Relaxed surfaces of AgSn3 (Pmmm)

Miller indices refer to the conventional cell with roughly a = 3.1 Å, b = 3.1 Å, c = 9.8 Å. A slab's termination, or an adsorbate's site, needn't be the most stable one. Unless it was free, the lattice is the bulk crystal's, which may come from another functional.

A (001) slab (2 Ag and 6 Sn atoms), relaxed in r2SCAN with the first 3 atoms held:
8
Lattice="3.0767 0 0 0 3.2179 0 0 0 31.5857" pbc="T T F"
Sn 1.538 0 14.356
Sn 1.538 1.609 17.23
Ag 0 0 19.371
Sn 1.538 1.609 7.251
Ag 0 0 9.364
Sn 1.538 1.609 11.497
Sn 1.538 1.609 21.475
Sn 1.538 0 24.165

A (102) slab (6 Ag and 18 Sn atoms), relaxed in r2SCAN:
24
Lattice="3.0767 0 0 0 11.917 0 0 0 28.337" pbc="T T F"
Sn 1.538 5.926 7.157
Sn 1.538 1.999 7.387
Ag 0 8.402 7.716
Sn 1.538 10.869 7.653
Sn 1.538 4.15 9.655
Sn 1.538 7.297 10.087
Ag 0 10.154 10.197
Sn 1.538 0.834 10.293
Sn 1.538 9.331 12.655
Sn 1.538 2.751 12.847
Sn 1.538 5.897 12.909
Ag 0 0.01 12.958
Ag 0 1.728 15.379
Sn 1.538 7.758 15.428
Sn 1.538 10.904 15.49
Sn 1.538 4.324 15.682
Sn 1.538 0.904 18.044
Ag 0 3.501 18.14
Sn 1.538 6.358 18.25
Sn 1.538 9.505 18.682
Ag 0 5.253 20.621
Sn 1.538 2.786 20.684
Sn 1.538 11.656 20.95
Sn 1.538 7.729 21.18

A (011) slab (5 Ag and 15 Sn atoms), relaxed in r2SCAN:
20
Lattice="3.2179 0 0 0 10.491 0 0 0 27.8511" pbc="T T F"
Sn 1.609 2.976 7.31
Sn 0 5.709 8.068
Ag 0 0.662 8.379
Sn 1.609 8.774 8.783
Sn 1.609 2.469 10.295
Sn 0 5.172 11.037
Ag 0 10.435 11.18
Sn 1.609 7.91 11.667
Sn 1.609 1.573 13.227
Sn 0 4.343 13.926
Ag 0 9.589 13.926
Sn 1.609 7.113 14.624
Sn 1.609 0.777 16.184
Ag 0 8.742 16.671
Sn 0 3.514 16.815
Sn 1.609 6.217 17.556
Sn 1.609 10.403 19.068
Ag 0 8.024 19.472
Sn 0 2.978 19.783
Sn 1.609 5.711 20.541

A (001) slab (8 Ag and 24 Sn atoms), relaxed in r2SCAN:
32
Lattice="3.0767 0 0 0 12.8716 0 0 0 34.4594" pbc="T T F"
Sn 1.538 0.108 7.561
Sn 1.538 3.11 7.561
Sn 1.538 4.964 10.008
Sn 1.538 8.045 10.02
Sn 1.538 11.125 10.008
Sn 1.538 1.609 10.318
Ag 0 3.532 12.159
Ag 0 12.558 12.159
Ag 0 6.577 12.275
Ag 0 9.513 12.275
Sn 1.538 1.609 14.088
Sn 1.538 4.903 14.403
Sn 1.538 11.186 14.403
Sn 1.538 8.045 14.536
Sn 1.538 0.043 17.054
Sn 1.538 3.175 17.054
Sn 1.538 6.479 17.405
Sn 1.538 9.611 17.405
Sn 1.538 1.609 19.923
Sn 1.538 4.751 20.056
Sn 1.538 11.339 20.056
Sn 1.538 8.045 20.372
Ag 0 0.141 22.185
Ag 0 3.077 22.185
Ag 0 6.122 22.3
Ag 0 9.968 22.3
Sn 1.538 8.045 24.142
Sn 1.538 1.609 24.439
Sn 1.538 4.689 24.452
Sn 1.538 11.4 24.452
Sn 1.538 6.544 26.898
Sn 1.538 9.546 26.898
